Relaxed structures from a DFT study of an adlayer of acac on Al/Ni-terminated NiAl(110)

They can include metastable forms and reference structures, such as a clean host or a free molecule. Learned potentials proposed many of the starting structures, and made any amorphous part.

A slab (Al56C20H28Ni56O8), relaxed in rev-vdW-DF2 with the first 56 atoms held:
168
Lattice="14.112 0 0 -4.704 11.6418 0 0 0 27.5" pbc="T T F"
Ni 0 0 6
Ni 7.056 0 6
Al 4.704 0.832 6
Al 11.76 0.832 6
Ni 2.352 1.663 6
Ni 9.408 1.663 6
Al 0 2.495 6
Al 7.056 2.495 6
Ni 4.704 3.326 6
Ni 11.76 3.326 6
Al 2.352 4.158 6
Al 9.408 4.158 6
Ni 0 4.989 6
Ni 7.056 4.989 6
Al -2.352 5.821 6
Al 4.704 5.821 6
Ni 2.352 6.652 6
Ni 9.408 6.652 6
Al 0 7.484 6
Al 7.056 7.484 6
Ni -2.352 8.316 6
Ni 4.704 8.316 6
Al 2.352 9.147 6
Al 9.408 9.147 6
Ni 0 9.979 6
Ni 7.056 9.979 6
Al -2.352 10.81 6
Al 4.704 10.81 6
Ni 3.528 0 8.037
Ni 10.584 0 8.037
Al 1.176 0.832 8.037
Al 8.232 0.832 8.037
Ni 5.88 1.663 8.037
Ni 12.936 1.663 8.037
Al 3.528 2.495 8.037
Al 10.584 2.495 8.037
Ni 1.176 3.326 8.037
Ni 8.232 3.326 8.037
Al -1.176 4.158 8.037
Al 5.88 4.158 8.037
Ni 3.528 4.989 8.037
Ni 10.584 4.989 8.037
Al 1.176 5.821 8.037
Al 8.232 5.821 8.037
Ni -1.176 6.652 8.037
Ni 5.88 6.652 8.037
Al 3.528 7.484 8.037
Al 10.584 7.484 8.037
Ni 1.176 8.316 8.037
Ni 8.232 8.316 8.037
Al -1.176 9.147 8.037
Al 5.88 9.147 8.037
Ni -3.528 9.979 8.037
Ni 3.528 9.979 8.037
Al 1.176 10.81 8.037
Al 8.232 10.81 8.037
Al 11.77 0.833 10.03
Al 7.059 2.502 10.032
Ni 4.683 3.317 10.03
Ni 11.763 3.319 10.014
Al 2.346 4.151 10.046
Al 9.417 4.16 10.044
Ni -0.004 4.992 10.009
Ni 7.078 4.996 10.039
Al 4.703 5.809 10.028
Al -0.01 7.477 10.032
Al 2.344 9.141 10.048
Al 9.409 9.151 10.034
Ni 0.013 9.979 10.034
Ni 7.043 9.978 10.027
Al -2.352 10.8 10.028
Ni 0.021 0.013 10.065
Ni 7.057 0.007 10.11
Al 4.701 0.826 10.051
Ni 2.345 1.658 10.144
Ni 9.398 1.653 10.061
Al -0.004 2.492 10.056
Al -2.351 5.817 10.062
Ni 2.365 6.658 10.062
Al 7.054 7.482 10.053
Ni -2.371 8.296 10.064
Ni 4.7 8.307 10.117
Al 4.712 10.81 10.056
Ni 9.413 6.653 10.15
Ni 10.62 0.015 11.927
Ni 5.897 1.666 11.905
Ni 1.17 3.319 11.936
Ni 8.242 3.328 11.923
Ni 3.538 4.982 11.924
Ni 10.585 4.977 11.95
Ni 5.854 6.629 11.912
Ni 1.154 8.291 11.924
Ni 8.241 8.319 11.912
Ni -3.516 9.975 11.925
Ni 3.519 9.967 11.904
Ni -1.194 11.618 11.915
Ni 12.92 1.652 11.953
Ni -1.155 6.646 11.957
Al 5.883 4.143 12.146
Al 8.24 10.788 12.15
Al 10.599 2.507 12.167
Al -1.174 4.151 12.18
Al 1.169 5.787 12.159
Al -1.173 9.143 12.154
Al 1.165 0.801 12.419
Al 8.265 0.826 12.379
Al 3.564 2.486 12.386
Al 8.21 5.801 12.405
Al 3.509 7.457 12.404
Al 10.613 7.481 12.41
Al 5.909 9.146 12.378
Al 1.162 10.786 12.389
O 8.212 0.869 14.226
O 3.421 2.462 14.234
O 10.484 7.503 14.247
O 5.69 9.093 14.214
O 1.163 10.904 14.237
O 1.103 0.845 14.277
O 8.142 5.891 14.251
O 3.38 7.476 14.255
H 3.606 5.003 15.049
H 5.971 11.59 15.028
H 12.801 1.549 15.133
H 8.367 3.408 15.097
H -3.421 10.024 15.115
C 7.633 1.427 15.23
C 2.845 3.04 15.227
H 5.731 6.478 15.163
C 9.895 8.066 15.241
H 0.97 8.16 15.155
C 5.119 9.666 15.216
H -1.239 11.501 15.162
C 0.793 1.608 15.266
C 7.838 6.636 15.255
C 3.077 8.224 15.259
C 0.87 11.636 15.251
C 6.39 1.026 15.742
C 1.599 2.651 15.742
C 8.642 7.679 15.736
C 3.882 9.266 15.739
C 8.363 2.586 15.839
C 3.577 4.204 15.815
C 5.863 10.819 15.814
C -0.538 1.336 15.897
C 6.528 6.327 15.913
C 1.754 7.928 15.9
C -3.482 9.213 15.866
C -0.442 11.334 15.909
H 9.418 2.322 16.009
H 4.622 3.919 16.007
H 13.489 0.265 16.136
H 1.671 6.851 16.112
H -2.448 8.908 16.085
H 6.88 10.495 16.081
H 6.505 5.265 16.199
H -0.479 10.268 16.183
H 6.023 1.564 16.617
H 1.224 3.211 16.599
H 8.269 8.22 16.606
H 3.505 9.825 16.596
H 3.113 4.588 16.733
H 5.359 11.248 16.691
H 4.071 0.312 16.794
H -0.725 1.941 16.793
H 7.908 2.938 16.774
H 6.329 6.955 16.791
H 1.582 8.509 16.815
H 10.147 9.588 16.777

A slab (Al56C20H28Ni56O8), relaxed in rev-vdW-DF2 with the first 56 atoms held:
168
Lattice="14.112 0 0 -4.704 11.6418 0 0 0 27.5" pbc="T T F"
Ni 0 0 6
Ni 7.056 0 6
Al 4.704 0.832 6
Al 11.76 0.832 6
Ni 2.352 1.663 6
Ni 9.408 1.663 6
Al 0 2.495 6
Al 7.056 2.495 6
Ni 4.704 3.326 6
Ni 11.76 3.326 6
Al 2.352 4.158 6
Al 9.408 4.158 6
Ni 0 4.989 6
Ni 7.056 4.989 6
Al -2.352 5.821 6
Al 4.704 5.821 6
Ni 2.352 6.652 6
Ni 9.408 6.652 6
Al 0 7.484 6
Al 7.056 7.484 6
Ni -2.352 8.316 6
Ni 4.704 8.316 6
Al 2.352 9.147 6
Al 9.408 9.147 6
Ni 0 9.979 6
Ni 7.056 9.979 6
Al -2.352 10.81 6
Al 4.704 10.81 6
Ni 3.528 0 8.037
Ni 10.584 0 8.037
Al 1.176 0.832 8.037
Al 8.232 0.832 8.037
Ni 5.88 1.663 8.037
Ni 12.936 1.663 8.037
Al 3.528 2.495 8.037
Al 10.584 2.495 8.037
Ni 1.176 3.326 8.037
Ni 8.232 3.326 8.037
Al -1.176 4.158 8.037
Al 5.88 4.158 8.037
Ni 3.528 4.989 8.037
Ni 10.584 4.989 8.037
Al 1.176 5.821 8.037
Al 8.232 5.821 8.037
Ni -1.176 6.652 8.037
Ni 5.88 6.652 8.037
Al 3.528 7.484 8.037
Al 10.584 7.484 8.037
Ni 1.176 8.316 8.037
Ni 8.232 8.316 8.037
Al -1.176 9.147 8.037
Al 5.88 9.147 8.037
Ni -3.528 9.979 8.037
Ni 3.528 9.979 8.037
Al 1.176 10.81 8.037
Al 8.232 10.81 8.037
Ni 0.025 0.015 10.05
Ni 7.069 0.014 10.043
Al 4.699 0.821 10.045
Al 11.77 0.829 10.028
Al 0.002 2.497 10.048
Al 7.051 2.495 10.035
Ni 11.747 3.31 10.046
Al 2.35 4.155 10.045
Ni 0.001 4.994 10.002
Ni 7.068 4.998 10.019
Al -2.34 5.821 10.045
Al 4.703 5.808 10.029
Al 0 7.48 10.043
Al 2.34 9.141 10.041
Al 9.413 9.157 10.032
Ni 0 9.969 10.003
Ni 7.043 9.973 10.021
Al -2.344 10.81 10.044
Ni 9.411 1.664 10.128
Ni 4.682 3.307 10.051
Al 9.412 4.161 10.053
Ni 2.371 6.663 10.071
Ni 9.418 6.658 10.131
Al 7.056 7.481 10.055
Ni -2.368 8.3 10.075
Ni 4.695 8.307 10.131
Al 4.705 10.806 10.059
Ni 2.352 1.661 10.162
Ni 10.618 0.016 11.914
Ni 5.881 1.648 11.922
Ni 12.925 1.656 11.93
Ni 1.178 3.322 11.933
Ni 8.226 3.319 11.91
Ni 3.54 4.984 11.928
Ni 10.61 4.995 11.922
Ni 5.858 6.625 11.913
Ni 1.167 8.298 11.949
Ni 8.253 8.328 11.907
Ni -3.517 9.979 11.927
Ni 3.503 9.955 11.914
Ni -1.171 11.633 11.945
Ni -1.158 6.65 11.954
Al 5.891 4.146 12.149
Al -1.155 4.159 12.163
Al 1.17 5.79 12.161
Al -1.155 9.159 12.163
Al 1.163 10.791 12.161
Al 8.24 10.801 12.151
Al 1.163 0.804 12.417
Al 8.228 0.794 12.376
Al 3.559 2.493 12.415
Al 10.605 2.506 12.416
Al 8.216 5.795 12.378
Al 3.518 7.451 12.421
Al 10.615 7.485 12.41
Al 5.913 9.151 12.362
O 8.239 0.88 14.222
O 8.296 5.975 14.216
O 5.727 9.126 14.202
O 1.162 0.912 14.267
O 3.497 2.538 14.266
O 10.519 2.561 14.269
O 3.43 7.488 14.274
O 10.615 7.586 14.255
H 6.022 11.618 15.047
H 5.774 1.544 15.076
H 12.837 1.642 15.092
H 3.679 5.06 15.145
H 5.859 6.529 15.076
C 7.885 1.602 15.225
C 0.833 1.679 15.245
H 10.699 5.048 15.166
C 7.963 6.7 15.224
H 1.019 8.214 15.163
C 5.175 9.688 15.217
H -3.32 10.099 15.18
C 2.898 3.099 15.256
C 9.905 3.09 15.269
C 10.021 8.128 15.26
C 3.128 8.246 15.271
C 1.634 2.722 15.733
C 8.659 2.651 15.746
C 8.765 7.73 15.741
C 3.939 9.285 15.748
C 6.549 1.275 15.82
C 6.638 6.38 15.846
C 5.93 10.832 15.819
C -0.508 1.412 15.856
C 3.631 4.242 15.889
C 10.604 4.244 15.919
C 1.8 7.969 15.909
C -3.356 9.264 15.906
H 6.464 0.188 15.972
H 13.508 0.34 16.082
H 4.67 3.945 16.095
H 6.616 5.314 16.118
H 1.699 6.893 16.117
H -2.312 8.973 16.095
H 6.953 10.503 16.059
H 11.628 3.951 16.196
H 8.257 3.172 16.616
H 1.247 3.278 16.587
H 8.383 8.256 16.616
H 3.578 9.832 16.619
H 6.412 6.999 16.724
H 5.446 11.248 16.712
H 6.355 1.808 16.761
H -0.696 2.006 16.76
H 3.153 4.606 16.808
H 10.072 4.628 16.799
H 1.631 8.55 16.824
H -3.827 9.606 16.836

A slab (Al56C20H28Ni56O8), relaxed in rev-vdW-DF2 with the first 56 atoms held:
168
Lattice="14.112 0 0 -4.704 11.6418 0 0 0 27.5" pbc="T T F"
Ni 0 0 6
Ni 7.056 0 6
Al 4.704 0.832 6
Al 11.76 0.832 6
Ni 2.352 1.663 6
Ni 9.408 1.663 6
Al 0 2.495 6
Al 7.056 2.495 6
Ni 4.704 3.326 6
Ni 11.76 3.326 6
Al 2.352 4.158 6
Al 9.408 4.158 6
Ni 0 4.989 6
Ni 7.056 4.989 6
Al -2.352 5.821 6
Al 4.704 5.821 6
Ni 2.352 6.652 6
Ni 9.408 6.652 6
Al 0 7.484 6
Al 7.056 7.484 6
Ni -2.352 8.316 6
Ni 4.704 8.316 6
Al 2.352 9.147 6
Al 9.408 9.147 6
Ni 0 9.979 6
Ni 7.056 9.979 6
Al -2.352 10.81 6
Al 4.704 10.81 6
Ni 3.528 0 8.037
Ni 10.584 0 8.037
Al 1.176 0.832 8.037
Al 8.232 0.832 8.037
Ni 5.88 1.663 8.037
Ni 12.936 1.663 8.037
Al 3.528 2.495 8.037
Al 10.584 2.495 8.037
Ni 1.176 3.326 8.037
Ni 8.232 3.326 8.037
Al -1.176 4.158 8.037
Al 5.88 4.158 8.037
Ni 3.528 4.989 8.037
Ni 10.584 4.989 8.037
Al 1.176 5.821 8.037
Al 8.232 5.821 8.037
Ni -1.176 6.652 8.037
Ni 5.88 6.652 8.037
Al 3.528 7.484 8.037
Al 10.584 7.484 8.037
Ni 1.176 8.316 8.037
Ni 8.232 8.316 8.037
Al -1.176 9.147 8.037
Al 5.88 9.147 8.037
Ni -3.528 9.979 8.037
Ni 3.528 9.979 8.037
Al 1.176 10.81 8.037
Al 8.232 10.81 8.037
Ni 0.03 0.029 10.05
Al 4.71 0.832 10.041
Al 11.768 0.827 10.044
Ni 9.42 1.664 10.033
Al -0.012 2.497 10.04
Al 7.064 2.506 10.028
Ni 4.684 3.3 10.03
Ni 11.758 3.321 10.012
Al 2.341 4.145 10.031
Al 9.394 4.161 10.045
Ni 0.006 5.002 10.031
Al 4.693 5.812 10.044
Al 11.755 5.818 10.038
Al -0.019 7.48 10.017
Al 2.349 9.144 10.044
Al 9.428 9.173 10.006
Al -2.343 10.812 10.025
Al 4.716 10.827 10.031
Ni 2.341 1.663 10.104
Ni 7.051 5.016 10.074
Ni 2.329 6.64 10.101
Al 7.067 7.484 10.114
Ni -2.358 8.318 10.093
Ni 4.702 8.304 10.128
Ni 7.053 9.948 10.082
Ni -0.015 9.976 10.087
Ni 2.341 11.634 10.055
Ni 9.434 6.691 10.173
Ni 3.528 0.002 11.901
Ni 5.901 1.668 11.913
Ni 1.167 3.318 11.914
Ni 3.473 4.953 11.911
Ni 10.598 4.956 11.915
Ni -1.172 6.664 11.913
Ni 1.107 8.306 11.881
Ni -3.478 10.009 11.914
Ni 3.535 10.007 11.901
Ni 10.604 0.019 11.974
Ni 12.939 1.673 11.954
Ni 8.225 3.293 11.967
Ni 5.783 6.558 11.991
Ni 8.389 8.389 12.006
Al 5.857 4.127 12.142
Al 8.261 10.839 12.111
Al 8.258 0.832 12.163
Al 10.591 2.5 12.179
Al -1.181 4.153 12.156
Al 8.226 5.758 12.221
Al 5.834 9.221 12.205
Al 3.435 7.481 12.297
Al 1.182 0.818 12.434
Al 3.55 2.482 12.403
Al 1.13 5.784 12.422
Al 10.634 7.496 12.44
Al -1.175 9.155 12.446
Al 1.193 10.813 12.358
O 6.203 7.977 13.509
C 7.612 8.028 13.836
O 3.36 7.474 14.126
O 1.247 10.89 14.196
O 1.177 0.906 14.284
O 3.518 2.529 14.253
O 1.07 5.865 14.263
C 8.044 6.669 14.3
O 10.387 7.086 14.255
O -1.11 9.294 14.289
C 9.362 6.374 14.661
H 7.401 10.042 14.668
H 7.259 6.075 14.792
C 7.816 9.058 14.944
H 10.467 4.577 14.988
H 3.713 9.958 14.994
H 12.871 1.64 15.114
H 6.213 1.738 15.1
H 3.739 5.045 15.102
H -1.314 6.587 15.248
C 2.861 8.033 15.172
H 8.886 9.174 15.156
C 0.727 11.423 15.246
C 0.866 1.679 15.267
C 2.938 3.095 15.251
C 0.805 6.613 15.276
C -1.342 10.011 15.33
H -3.427 10.198 15.376
C 9.698 5.179 15.501
H 8.817 4.555 15.702
C 1.643 7.637 15.744
C 6.203 0.919 15.844
C 1.683 2.71 15.751
C 3.66 9.155 15.755
C -0.485 11.013 15.813
C -0.476 1.427 15.885
C 3.677 4.246 15.864
H 7.307 8.715 15.868
H 4.696 8.82 15.92
H 7.253 0.623 15.996
C -0.502 6.331 15.955
C -2.645 9.759 16.022
H 13.531 0.36 16.138
H 4.712 3.946 16.092
H -2.847 8.68 16.075
H -0.59 5.252 16.157
H 10.126 5.519 16.459
H 1.307 3.271 16.606
H 1.31 8.183 16.626
H 3.228 9.549 16.683
H -0.811 11.542 16.709
H 5.772 1.279 16.786
H -0.664 2.043 16.773
H 3.19 4.64 16.765
H -0.633 6.902 16.884
H -2.7 10.223 17.015

A slab (Al56C20H28Ni56O8), relaxed in rev-vdW-DF2 with the first 56 atoms held:
168
Lattice="14.112 0 0 -4.704 11.6418 0 0 0 27.5" pbc="T T F"
Ni 0 0 6
Ni 7.056 0 6
Al 4.704 0.832 6
Al 11.76 0.832 6
Ni 2.352 1.663 6
Ni 9.408 1.663 6
Al 0 2.495 6
Al 7.056 2.495 6
Ni 4.704 3.326 6
Ni 11.76 3.326 6
Al 2.352 4.158 6
Al 9.408 4.158 6
Ni 0 4.989 6
Ni 7.056 4.989 6
Al -2.352 5.821 6
Al 4.704 5.821 6
Ni 2.352 6.652 6
Ni 9.408 6.652 6
Al 0 7.484 6
Al 7.056 7.484 6
Ni -2.352 8.316 6
Ni 4.704 8.316 6
Al 2.352 9.147 6
Al 9.408 9.147 6
Ni 0 9.979 6
Ni 7.056 9.979 6
Al -2.352 10.81 6
Al 4.704 10.81 6
Ni 3.528 0 8.037
Ni 10.584 0 8.037
Al 1.176 0.832 8.037
Al 8.232 0.832 8.037
Ni 5.88 1.663 8.037
Ni 12.936 1.663 8.037
Al 3.528 2.495 8.037
Al 10.584 2.495 8.037
Ni 1.176 3.326 8.037
Ni 8.232 3.326 8.037
Al -1.176 4.158 8.037
Al 5.88 4.158 8.037
Ni 3.528 4.989 8.037
Ni 10.584 4.989 8.037
Al 1.176 5.821 8.037
Al 8.232 5.821 8.037
Ni -1.176 6.652 8.037
Ni 5.88 6.652 8.037
Al 3.528 7.484 8.037
Al 10.584 7.484 8.037
Ni 1.176 8.316 8.037
Ni 8.232 8.316 8.037
Al -1.176 9.147 8.037
Al 5.88 9.147 8.037
Ni -3.528 9.979 8.037
Ni 3.528 9.979 8.037
Al 1.176 10.81 8.037
Al 8.232 10.81 8.037
Ni 2.366 1.678 10.033
Ni 9.422 1.677 10.034
Al 0.006 2.488 10.03
Al 7.062 2.488 10.03
Al 2.354 4.159 10.047
Al 9.41 4.159 10.047
Al -2.354 5.823 10.042
Al 4.702 5.823 10.042
Ni 2.35 6.652 9.992
Ni 9.406 6.652 9.992
Al 0.005 7.48 10.047
Al 7.061 7.48 10.047
Al 2.346 9.139 10.045
Al 9.402 9.139 10.045
Al -2.361 10.81 10.035
Al 4.695 10.809 10.035
Ni 2.335 11.623 10.034
Ni 9.392 11.624 10.035
Al 4.705 0.83 10.055
Al 11.762 0.83 10.056
Ni 4.709 3.328 10.143
Ni 11.766 3.328 10.143
Ni -0.02 4.972 10.058
Ni 7.035 4.972 10.058
Ni -2.331 8.328 10.062
Ni 4.725 8.328 10.062
Ni -0.004 9.975 10.146
Ni 7.051 9.974 10.146
Ni 5.908 1.669 11.92
Ni 12.965 1.669 11.919
Ni 1.169 3.315 11.925
Ni 8.226 3.315 11.924
Ni 3.535 4.992 11.928
Ni 10.591 4.991 11.928
Ni -1.171 6.644 11.93
Ni 5.885 6.644 11.93
Ni 1.179 8.307 11.943
Ni 8.234 8.306 11.943
Ni -3.541 9.966 11.926
Ni 3.515 9.966 11.927
Ni -1.193 11.626 11.913
Ni 5.862 11.624 11.912
Al 1.18 0.819 12.151
Al 8.235 0.818 12.151
Al 1.198 5.823 12.158
Al 8.255 5.823 12.157
Al 3.511 7.462 12.159
Al 10.567 7.462 12.158
Al 3.519 2.458 12.382
Al 10.575 2.457 12.38
Al -1.148 4.158 12.42
Al 5.909 4.157 12.419
Al -1.191 9.115 12.406
Al 5.864 9.115 12.408
Al 1.193 10.817 12.415
Al 8.249 10.818 12.411
O 3.58 2.601 14.226
O 10.623 2.583 14.225
O -1.185 4.22 14.275
O 5.889 4.23 14.274
O -1.284 9.156 14.253
O 5.778 9.16 14.254
O 1.024 10.821 14.26
O 8.087 10.824 14.256
H 1.124 3.301 15.044
H 5.991 1.657 15.127
H 13.053 1.66 15.128
H 8.167 3.264 15.065
H -3.732 9.866 15.122
H 3.333 9.873 15.126
C 3.231 3.335 15.222
C 10.276 3.31 15.226
H -1.08 6.752 15.157
H 6.015 6.756 15.173
C -1.619 9.907 15.243
C 5.446 9.911 15.246
C -1.797 4.765 15.268
C 5.282 4.774 15.27
C 0.417 11.373 15.251
C 7.484 11.374 15.251
C 4.024 4.369 15.744
C 11.062 4.35 15.746
C -0.837 10.964 15.731
C 6.231 10.965 15.735
C 1.885 3.041 15.806
C 8.936 3.002 15.818
C 5.841 0.877 15.895
C 12.911 0.876 15.894
C -1.093 5.929 15.898
C 5.996 5.927 15.908
C -2.95 9.604 15.862
C 4.114 9.61 15.865
H 8.849 1.917 15.983
H 1.789 1.958 15.98
H -3.046 8.522 16.038
H 4.017 8.528 16.042
H -0.041 5.673 16.091
H 7.046 5.661 16.098
H -0.197 0.546 16.204
H 6.841 0.546 16.215
H 3.628 4.904 16.607
H 10.664 4.883 16.61
H -1.229 11.506 16.592
H 5.842 11.506 16.597
H 5.298 1.301 16.749
H 1.684 3.595 16.732
H 12.375 1.296 16.754
H 8.738 3.546 16.751
H -1.575 6.274 16.822
H 5.519 6.269 16.835
H -3.127 10.155 16.794
H 3.939 10.162 16.797

A slab (Al56C25H35Ni56O10), relaxed in rev-vdW-DF2 with the first 56 atoms held:
182
Lattice="14.112 0 0 -4.704 11.6418 0 0 0 27.5" pbc="T T F"
Ni 0 0 6
Ni 7.056 0 6
Al 4.704 0.832 6
Al 11.76 0.832 6
Ni 2.352 1.663 6
Ni 9.408 1.663 6
Al 0 2.495 6
Al 7.056 2.495 6
Ni 4.704 3.326 6
Ni 11.76 3.326 6
Al 2.352 4.158 6
Al 9.408 4.158 6
Ni 0 4.989 6
Ni 7.056 4.989 6
Al -2.352 5.821 6
Al 4.704 5.821 6
Ni 2.352 6.652 6
Ni 9.408 6.652 6
Al 0 7.484 6
Al 7.056 7.484 6
Ni -2.352 8.316 6
Ni 4.704 8.316 6
Al 2.352 9.147 6
Al 9.408 9.147 6
Ni 0 9.979 6
Ni 7.056 9.979 6
Al -2.352 10.81 6
Al 4.704 10.81 6
Ni 3.528 0 8.037
Ni 10.584 0 8.037
Al 1.176 0.832 8.037
Al 8.232 0.832 8.037
Ni 5.88 1.663 8.037
Ni 12.936 1.663 8.037
Al 3.528 2.495 8.037
Al 10.584 2.495 8.037
Ni 1.176 3.326 8.037
Ni 8.232 3.326 8.037
Al -1.176 4.158 8.037
Al 5.88 4.158 8.037
Ni 3.528 4.989 8.037
Ni 10.584 4.989 8.037
Al 1.176 5.821 8.037
Al 8.232 5.821 8.037
Ni -1.176 6.652 8.037
Ni 5.88 6.652 8.037
Al 3.528 7.484 8.037
Al 10.584 7.484 8.037
Ni 1.176 8.316 8.037
Ni 8.232 8.316 8.037
Al -1.176 9.147 8.037
Al 5.88 9.147 8.037
Ni -3.528 9.979 8.037
Ni 3.528 9.979 8.037
Al 1.176 10.81 8.037
Al 8.232 10.81 8.037
Ni 0.022 0.014 10.049
Al 11.766 0.833 10.008
Ni 9.396 1.648 10.041
Al -0.003 2.497 10.047
Al 7.063 2.501 10.022
Ni 4.69 3.325 10.027
Ni 11.776 3.328 10.043
Al 2.354 4.162 10.05
Al 9.411 4.154 10.037
Ni 7.077 4.995 10.043
Al 4.703 5.815 10.023
Al 11.754 5.812 10.027
Al 0.008 7.484 10.05
Ni -2.373 8.303 10.023
Al 2.356 9.142 10.009
Al 9.415 9.153 10.03
Ni 0.023 9.985 10.03
Ni 7.045 9.978 10.036
Al -2.354 10.797 10.013
Ni 7.056 0.002 10.121
Al 4.699 0.827 10.065
Ni 2.344 1.657 10.126
Ni -0.001 5.002 10.105
Ni 2.358 6.654 10.087
Ni 9.409 6.653 10.124
Al 7.054 7.481 10.059
Ni 4.698 8.297 10.114
Al 4.703 10.802 10.079
Ni 10.648 0.038 11.918
Ni 12.919 1.644 11.915
Ni 5.922 1.678 11.897
Ni 1.159 3.328 11.912
Ni 8.238 3.319 11.922
Ni 3.542 5.018 11.931
Ni 10.593 4.987 11.916
Ni -1.213 6.617 11.895
Ni 5.843 6.618 11.917
Ni 1.242 8.341 11.917
Ni 8.275 8.318 11.906
Ni 3.462 9.91 11.916
Ni -3.503 9.982 11.923
Ni -1.236 11.591 11.903
Al 10.579 2.503 12.143
Al 5.884 4.149 12.15
Al -1.163 9.112 12.098
Al 8.261 10.793 12.137
Al 8.28 0.808 12.344
Al 3.567 2.502 12.296
Al 5.92 9.159 12.281
Al 1.15 0.821 12.437
Al 1.194 5.828 12.361
Al 8.221 5.798 12.384
Al 10.621 7.484 12.429
Al 1.146 10.804 12.409
Al -1.187 4.12 12.451
Al 3.552 7.473 12.577
O 3.367 2.284 14.115
O 5.752 9.085 14.1
O 8.044 0.659 14.174
O 0.759 5.871 14.181
O 8.251 5.852 14.241
O 0.858 10.925 14.243
O 0.967 0.856 14.294
O -1.399 4.011 14.303
O 10.526 7.556 14.282
O 3.566 7.335 14.473
H 1.232 8.307 14.845
H -0.517 8.547 14.805
H 5.928 11.638 14.782
H 8.361 3.219 14.925
H 3.78 4.813 15.031
C 0.028 6.513 15.023
H 5.829 6.242 15.147
H -3.519 10.08 15.14
C 7.542 1.291 15.179
C 2.94 2.884 15.17
C 5.324 9.649 15.175
C 5.402 0.001 15.293
C 0.807 1.602 15.33
C -1.694 4.734 15.329
C 7.911 6.561 15.259
C 0.29 7.966 15.286
C 9.895 8.088 15.266
H -1.416 11.431 15.343
H 12.809 1.499 15.406
H 10.328 4.482 15.445
C 3.631 7.883 15.631
C 6.024 10.898 15.6
C 8.347 2.433 15.707
H 4.868 3.594 15.712
C 3.827 3.948 15.723
C -1.044 5.913 15.698
H 7.101 10.691 15.702
C 6.311 0.969 15.754
H 9.389 2.116 15.849
C 1.713 2.578 15.77
C 8.66 7.636 15.755
C 6.622 6.17 15.913
C 4.312 9.075 15.945
C -3.553 9.273 15.897
C -0.457 1.356 16.099
C 11.204 4.301 16.094
H -2.51 9.028 16.143
C -0.574 11.405 16.055
H 6.672 5.114 16.221
H 11.249 3.221 16.291
H 13.628 0.308 16.436
H 2.251 6.41 16.41
H 0.258 8.182 16.365
H -1.5 6.488 16.506
H -0.554 10.401 16.506
H 5.627 11.312 16.537
H 6.022 1.524 16.647
H 7.948 2.849 16.643
H 8.254 8.157 16.623
H 1.444 3.136 16.668
H 3.535 4.266 16.731
H 3.97 0.505 16.848
H 6.371 6.801 16.775
C 2.98 7.142 16.774
H 10.039 9.629 16.796
H 4.122 9.508 16.928
H -0.563 2.022 16.965
H 11.075 4.851 17.035
H 3.76 6.602 17.337
H 2.502 7.84 17.476
